Relaxed surfaces of Cs2LiAlAsP (Cmce)

Miller indices refer to the conventional cell with roughly a = 12.4 Å, b = 16.7 Å, c = 6.2 Å. A slab's termination, or an adsorbate's site, needn't be the most stable one. Unless it was free, the lattice is the bulk crystal's, which may come from another functional.

A (010) slab (8 Al, 8 As, 16 Cs, 8 Li and 8 P atoms), relaxed in r2SCAN+rVV10:
48
Lattice="6.2533 0 0 0 12.3463 0 0 0 30.871" pbc="T T F"
Cs 1.774 0 8.145
Cs 1.352 6.173 8.145
Cs 4.69 3.087 8.19
Cs 4.69 9.26 8.19
As 1.563 3.087 9.848
As 1.563 9.26 9.848
P 4.96 0 9.868
P 4.42 6.173 9.868
Li 3.124 1.447 11.186
Al 6.252 1.556 11.19
Al 3.128 4.617 11.19
Li 0.002 4.726 11.186
Li 0.002 7.62 11.186
Al 3.128 7.729 11.19
Al 6.252 10.791 11.19
Li 3.124 10.899 11.186
P 1.286 0 12.521
As 4.69 3.087 12.533
P 1.841 6.173 12.521
As 4.69 9.26 12.533
Cs 4.446 0 14.192
Cs 1.563 3.087 14.162
Cs 4.934 6.173 14.192
Cs 1.563 9.26 14.162
Cs 1.32 0 16.679
Cs 4.69 3.087 16.709
Cs 1.807 6.173 16.679
Cs 4.69 9.26 16.709
As 1.563 3.087 18.338
As 1.563 9.26 18.338
P 4.412 0 18.35
P 4.968 6.173 18.35
Li 6.251 1.447 19.684
Al 3.126 1.556 19.681
Al 0.001 4.617 19.681
Li 3.129 4.726 19.684
Li 3.129 7.62 19.684
Al 0.001 7.729 19.681
Al 3.126 10.791 19.681
Li 6.251 10.899 19.684
P 1.834 0 21.003
As 4.69 3.087 21.023
P 1.293 6.173 21.003
As 4.69 9.26 21.023
Cs 4.901 0 22.726
Cs 1.563 3.087 22.681
Cs 4.479 6.173 22.726
Cs 1.563 9.26 22.681

A (110) slab (8 Al, 8 As, 16 Cs, 8 Li and 8 P atoms), relaxed in r2SCAN+rVV10:
48
Lattice="6.2533 0 0 0 10.4929 0 0 0 34.8889" pbc="T T F"
Cs 1.377 8.987 7.985
As 4.659 3.375 8.4
Cs 1.521 4.743 8.376
Li 6.154 1.451 9.109
Al 3.465 1.531 9.2
P 4.472 9.93 9.295
Cs 4.675 6.647 10.512
P 1.78 1.498 10.814
Li 6.238 10.036 11.208
Al 3.111 9.968 11.287
As 1.546 7.997 11.588
Cs 4.98 2.958 11.99
Cs 1.817 4.865 13.094
As 4.661 10.176 13.297
Al 6.231 8.165 13.649
Li 3.118 8.094 13.74
P 4.956 6.177 14.138
Cs 1.541 0.999 14.262
P 1.273 8.326 15.686
Cs 4.671 3.043 15.78
Li 3.12 6.397 16.095
Al 6.24 6.339 16.179
As 1.552 4.367 16.657
Cs 4.432 9.67 16.717
Cs 1.305 1.226 18.172
As 4.679 6.528 18.232
Al 3.113 4.556 18.71
Li 6.247 4.498 18.793
Cs 1.544 7.852 19.109
P 4.4 2.569 19.203
Cs 4.668 9.896 20.627
P 1.83 4.719 20.751
Li 6.244 2.801 21.149
Al 3.105 2.73 21.24
As 1.534 0.72 21.592
Cs 4.944 6.031 21.795
Cs 1.854 7.937 22.899
As 4.673 2.899 23.301
Al 6.237 0.928 23.602
Li 3.111 0.859 23.68
P 4.907 9.397 24.074
Cs 1.548 4.248 24.376
P 1.346 0.965 25.594
Al 0.338 9.365 25.689
Li 3.027 9.445 25.78
Cs 4.648 6.153 26.513
As 1.533 7.52 26.489
Cs 4.504 1.908 26.904

A (010) slab (12 Al, 12 As, 24 Cs, 12 Li and 12 P atoms), relaxed in r2SCAN+rVV10 with the first 24 atoms held:
72
Lattice="6.2533 0 0 0 12.3463 0 0 0 39.3558" pbc="T T F"
Cs 1.319 0 16.675
Cs 4.69 3.087 16.709
Cs 1.808 6.173 16.675
Cs 4.69 9.26 16.709
P 4.411 0 18.347
As 1.563 3.087 18.334
P 4.968 6.173 18.347
As 1.563 9.26 18.334
Li 0 1.45 19.678
Al 3.127 1.556 19.678
Al 0 4.617 19.678
Li 3.127 4.723 19.678
Li 3.127 7.623 19.678
Al 0 7.73 19.678
Al 3.127 10.79 19.678
Li 0 10.896 19.678
P 1.842 0 21.009
As 4.69 3.087 21.022
P 1.285 6.173 21.009
As 4.69 9.26 21.022
Cs 1.563 3.087 22.647
Cs 1.563 9.26 22.647
Cs 4.934 0 22.681
Cs 4.446 6.173 22.681
Cs 1.774 0 8.145
Cs 1.352 6.173 8.145
Cs 4.69 3.087 8.19
Cs 4.69 9.26 8.19
As 1.563 3.087 9.848
As 1.563 9.26 9.848
P 4.96 0 9.868
P 4.42 6.173 9.868
Li 3.124 1.447 11.186
Al 6.252 1.556 11.19
Al 3.128 4.617 11.19
Li 0.002 4.726 11.186
Li 0.002 7.62 11.186
Al 3.128 7.729 11.19
Al 6.252 10.791 11.19
Li 3.124 10.899 11.186
P 1.286 0 12.521
As 4.69 3.087 12.533
P 1.841 6.173 12.521
As 4.69 9.26 12.533
Cs 4.446 0 14.192
Cs 1.563 3.087 14.162
Cs 4.934 6.173 14.192
Cs 1.563 9.26 14.162
Cs 1.807 0 25.164
Cs 4.69 3.087 25.194
Cs 1.32 6.173 25.164
Cs 4.69 9.26 25.194
P 4.968 0 26.835
As 1.563 3.087 26.823
P 4.412 6.173 26.835
As 1.563 9.26 26.823
Li 3.129 1.447 28.169
Al 0.001 1.556 28.166
Al 3.126 4.617 28.166
Li 6.251 4.726 28.169
Li 6.251 7.62 28.169
Al 3.126 7.729 28.166
Al 0.001 10.791 28.166
Li 3.129 10.899 28.169
P 1.293 0 29.488
As 4.69 3.087 29.508
P 1.834 6.173 29.488
As 4.69 9.26 29.508
Cs 4.479 0 31.211
Cs 1.563 3.087 31.166
Cs 4.901 6.173 31.211
Cs 1.563 9.26 31.166
